Relaxed surfaces of CaPd3Bi2 (C2/m)

Miller indices refer to the conventional cell with roughly a = 17.2 Å, b = 4.8 Å, c = 6.6 Å, beta = 98.4°. A slab's termination, or an adsorbate's site, needn't be the most stable one. Unless it was free, the lattice is the bulk crystal's, which may come from another functional.

A (201) slab (8 Bi, 4 Ca and 12 Pd atoms), relaxed in r2SCAN with the first 12 atoms held:
24
Lattice="4.7535 0 0 2.3767 11.5841 0 0 0 23.0663" pbc="T T F"
Ca 4.753 10.197 9.631
Pd 4.753 0.985 10.065
Pd 2.377 5.061 10.367
Pd 4.753 6.696 10.506
Bi 2.377 7.972 10.589
Bi 2.377 2.289 10.778
Bi 4.753 4.658 12.288
Bi 2.377 10.56 12.477
Pd 2.377 0.252 12.56
Pd 4.753 1.886 12.699
Pd 2.377 5.962 13.002
Ca 4.753 8.334 13.435
Bi 4.753 0.143 7.45
Bi 2.377 6.207 7.668
Pd 4.753 7.481 7.972
Pd 2.377 9.046 8.1
Pd 2.377 1.186 8.312
Ca 4.753 3.893 8.773
Ca 2.377 3.055 14.293
Pd 4.753 5.762 14.754
Pd 2.377 9.485 14.966
Pd 4.753 11.05 15.094
Bi 4.753 0.74 15.398
Bi 2.377 6.804 15.616

A (201) slab (8 Bi, 4 Ca and 12 Pd atoms), relaxed in r2SCAN with the first 12 atoms held:
24
Lattice="4.7535 0 0 2.3767 11.5841 0 0 0 23.0663" pbc="T T F"
Bi 4.753 0.143 6.2
Bi 2.377 6.207 6.418
Pd 4.753 7.481 6.722
Pd 2.377 9.046 6.85
Pd 2.377 1.186 7.062
Ca 4.753 3.893 7.523
Ca 4.753 10.197 8.381
Pd 4.753 0.985 8.815
Pd 2.377 5.061 9.117
Pd 4.753 6.696 9.256
Bi 2.377 7.972 9.339
Bi 2.377 2.289 9.528
Bi 4.753 4.62 11.054
Pd 2.377 0.233 11.161
Bi 2.377 10.607 11.435
Pd 4.753 1.829 11.606
Pd 2.377 5.685 11.916
Ca 4.753 8.164 12.353
Ca 2.377 2.928 13.133
Pd 4.753 5.607 13.599
Pd 4.753 11.007 13.71
Pd 2.377 9.353 13.834
Bi 4.753 0.628 14.313
Bi 2.377 6.661 14.473

A (201) slab with S added as an adsorbate (16 Bi, 8 Ca, 24 Pd and 1 S atoms), relaxed in r2SCAN with the first 24 atoms held:
49
Lattice="9.5069 0 0 2.3767 11.5841 0 0 0 23.0663" pbc="T T F"
Bi 4.753 0.143 6.2
Bi 9.507 0.143 6.2
Bi 2.377 6.207 6.418
Bi 7.13 6.207 6.418
Pd 4.753 7.481 6.722
Pd 9.507 7.481 6.722
Pd 2.377 9.046 6.85
Pd 7.13 9.046 6.85
Pd 2.377 1.186 7.062
Pd 7.13 1.186 7.062
Ca 4.753 3.893 7.523
Ca 9.507 3.893 7.523
Ca 4.753 10.197 8.381
Ca 9.507 10.197 8.381
Pd 4.753 0.985 8.815
Pd 9.507 0.985 8.815
Pd 2.377 5.061 9.117
Pd 7.13 5.061 9.117
Pd 4.753 6.696 9.256
Pd 9.507 6.696 9.256
Bi 2.377 7.972 9.339
Bi 7.13 7.972 9.339
Bi 2.377 2.289 9.528
Bi 7.13 2.289 9.528
Bi 4.822 4.638 11.017
Bi 9.55 4.559 11.017
Pd 2.612 0.199 11.122
Pd 7.362 0.163 11.084
Pd 4.946 1.858 11.45
Bi 2.601 10.536 11.413
Pd 9.688 1.742 11.601
Bi 7.341 10.583 11.61
Pd 2.43 5.644 11.892
Pd 7.196 5.686 11.919
Ca 9.647 8.011 12.3
Ca 4.796 7.956 12.38
Ca 2.363 2.913 13.223
Ca 7.367 2.876 13.198
Pd 4.79 5.362 13.644
Pd 9.585 5.447 13.598
Pd 9.494 10.799 13.648
Pd 7.215 8.941 13.747
Pd 4.924 10.765 13.655
Pd 2.442 9.171 13.785
S 4.861 2.259 13.921
Bi 0.09 0.375 14.277
Bi 2.445 6.509 14.496
Bi 7.184 6.355 14.567
Bi 7.208 11.362 15.046

A (201) slab with S added as an adsorbate (16 Bi, 8 Ca, 24 Pd and 1 S atoms), relaxed in r2SCAN with the first 24 atoms held:
49
Lattice="9.5069 0 0 2.3767 11.5841 0 0 0 23.0663" pbc="T T F"
Bi 4.753 0.143 6.2
Bi 9.507 0.143 6.2
Bi 2.377 6.207 6.418
Bi 7.13 6.207 6.418
Pd 4.753 7.481 6.722
Pd 9.507 7.481 6.722
Pd 2.377 9.046 6.85
Pd 7.13 9.046 6.85
Pd 2.377 1.186 7.062
Pd 7.13 1.186 7.062
Ca 4.753 3.893 7.523
Ca 9.507 3.893 7.523
Ca 4.753 10.197 8.381
Ca 9.507 10.197 8.381
Pd 4.753 0.985 8.815
Pd 9.507 0.985 8.815
Pd 2.377 5.061 9.117
Pd 7.13 5.061 9.117
Pd 4.753 6.696 9.256
Pd 9.507 6.696 9.256
Bi 2.377 7.972 9.339
Bi 7.13 7.972 9.339
Bi 2.377 2.289 9.528
Bi 7.13 2.289 9.528
Bi 4.639 4.636 11.026
Bi 9.344 4.603 11.043
Pd 6.623 0.326 11.193
Pd 2.028 0.379 11.283
Bi 11.495 10.713 11.302
Bi 6.72 10.538 11.437
Pd 9.137 1.859 11.648
Pd 2.227 5.744 11.845
Pd 6.96 5.871 11.848
Ca 4.508 8.038 12.33
Ca 9.358 8.13 12.262
Pd 4.391 1.364 12.67
Ca 6.902 2.996 13.31
Ca 2.021 3.07 13.347
Pd 9.341 5.594 13.572
Pd 4.539 5.346 13.674
Pd 6.939 9.092 13.717
Pd 2.172 9.334 13.68
Pd 4.621 10.865 13.708
Pd 9.207 10.941 13.671
Bi 9.288 0.498 14.255
Bi 2.209 6.68 14.42
S 4.472 2.9 14.533
Bi 6.922 6.493 14.505
Bi 6.922 11.562 15.006

A (201) slab (16 Bi, 8 Ca and 24 Pd atoms), relaxed in r2SCAN with the first 24 atoms held:
48
Lattice="9.5069 0 0 2.3767 11.5841 0 0 0 23.0663" pbc="T T F"
Bi 4.753 0.143 6.2
Bi 9.507 0.143 6.2
Bi 2.377 6.207 6.418
Bi 7.13 6.207 6.418
Pd 4.753 7.481 6.722
Pd 9.507 7.481 6.722
Pd 2.377 9.046 6.85
Pd 7.13 9.046 6.85
Pd 2.377 1.186 7.062
Pd 7.13 1.186 7.062
Ca 4.753 3.893 7.523
Ca 9.507 3.893 7.523
Ca 4.753 10.197 8.381
Ca 9.507 10.197 8.381
Pd 4.753 0.985 8.815
Pd 9.507 0.985 8.815
Pd 2.377 5.061 9.117
Pd 7.13 5.061 9.117
Pd 4.753 6.696 9.256
Pd 9.507 6.696 9.256
Bi 2.377 7.972 9.339
Bi 7.13 7.972 9.339
Bi 2.377 2.289 9.528
Bi 7.13 2.289 9.528
Pd 2.214 0.203 11.114
Pd 6.967 0.207 11.12
Bi 4.689 4.61 11.052
Bi 9.442 4.61 11.053
Bi 2.223 10.591 11.453
Bi 6.977 10.59 11.458
Pd 4.615 1.813 11.602
Pd 9.369 1.812 11.603
Pd 2.306 5.684 11.913
Pd 7.059 5.689 11.912
Ca 4.658 8.158 12.356
Ca 9.411 8.159 12.357
Ca 2.269 2.915 13.125
Ca 7.02 2.917 13.125
Pd 4.676 5.596 13.599
Pd 9.43 5.598 13.599
Pd 4.658 11.002 13.688
Pd 9.408 11.004 13.693
Pd 2.286 9.337 13.851
Pd 7.039 9.335 13.857
Bi 4.653 0.621 14.315
Bi 9.408 0.619 14.312
Bi 2.297 6.648 14.481
Bi 7.051 6.646 14.482

A (201) slab (16 Bi, 8 Ca and 24 Pd atoms), relaxed in HSE06+D4 with the first 24 atoms held:
48
Lattice="9.5069 0 0 2.3767 11.5841 0 0 0 23.0663" pbc="T T F"
Bi 4.753 0.143 6.2
Bi 9.507 0.143 6.2
Bi 2.377 6.207 6.418
Bi 7.13 6.207 6.418
Pd 4.753 7.481 6.722
Pd 9.507 7.481 6.722
Pd 2.377 9.046 6.85
Pd 7.13 9.046 6.85
Pd 2.377 1.186 7.062
Pd 7.13 1.186 7.062
Ca 4.753 3.893 7.523
Ca 9.507 3.893 7.523
Ca 4.753 10.197 8.381
Ca 9.507 10.197 8.381
Pd 4.753 0.985 8.815
Pd 9.507 0.985 8.815
Pd 2.377 5.061 9.117
Pd 7.13 5.061 9.117
Pd 4.753 6.696 9.256
Pd 9.507 6.696 9.256
Bi 2.377 7.972 9.339
Bi 7.13 7.972 9.339
Bi 2.377 2.289 9.528
Bi 7.13 2.289 9.528
Bi 4.743 4.634 10.99
Bi 9.496 4.634 10.99
Pd 2.407 0.308 11.218
Pd 7.16 0.308 11.218
Bi 2.406 10.7 11.261
Bi 7.159 10.7 11.261
Pd 4.777 1.904 11.548
Pd 9.53 1.904 11.548
Pd 2.359 5.815 11.776
Pd 7.112 5.815 11.776
Ca 4.745 8.147 12.215
Ca 9.498 8.147 12.215
Ca 2.38 2.998 13.086
Ca 7.134 2.998 13.086
Pd 4.722 5.552 13.525
Pd 9.475 5.552 13.525
Pd 2.358 9.315 13.607
Pd 7.112 9.315 13.607
Pd 4.739 10.928 13.688
Pd 9.492 10.928 13.688
Bi 4.74 0.586 14.148
Bi 9.494 0.586 14.148
Bi 2.346 6.65 14.349
Bi 7.099 6.65 14.349

A (201) slab with S added as an adsorbate (16 Bi, 8 Ca, 24 Pd and 1 S atoms), relaxed in HSE06+D4 with the first 24 atoms held:
49
Lattice="9.5069 0 0 2.3767 11.5841 0 0 0 23.0663" pbc="T T F"
Bi 4.753 0.143 6.2
Bi 9.507 0.143 6.2
Bi 2.377 6.207 6.418
Bi 7.13 6.207 6.418
Pd 4.753 7.481 6.722
Pd 9.507 7.481 6.722
Pd 2.377 9.046 6.85
Pd 7.13 9.046 6.85
Pd 2.377 1.186 7.062
Pd 7.13 1.186 7.062
Ca 4.753 3.893 7.523
Ca 9.507 3.893 7.523
Ca 4.753 10.197 8.381
Ca 9.507 10.197 8.381
Pd 4.753 0.985 8.815
Pd 9.507 0.985 8.815
Pd 2.377 5.061 9.117
Pd 7.13 5.061 9.117
Pd 4.753 6.696 9.256
Pd 9.507 6.696 9.256
Bi 2.377 7.972 9.339
Bi 7.13 7.972 9.339
Bi 2.377 2.289 9.528
Bi 7.13 2.289 9.528
Bi 4.753 4.646 10.978
Bi 9.48 4.572 10.96
Pd 2.472 0.227 11.119
Pd 7.208 0.181 11.061
Bi 2.465 10.616 11.295
Pd 4.821 1.902 11.412
Pd 9.551 1.799 11.548
Bi 7.208 10.64 11.483
Pd 2.352 5.704 11.79
Pd 7.11 5.759 11.803
Ca 9.538 8.023 12.182
Ca 4.693 7.966 12.255
Ca 7.257 2.91 13.142
Ca 2.256 2.924 13.155
Pd 9.481 5.436 13.518
Pd 4.694 5.349 13.588
Pd 7.099 8.966 13.585
Pd 2.338 9.17 13.623
Pd 4.786 10.755 13.596
Pd 9.397 10.779 13.581
S 4.754 2.325 13.856
Bi 9.476 0.382 14.158
Bi 7.086 6.391 14.427
Bi 2.34 6.524 14.369
Bi 7.098 11.429 14.861
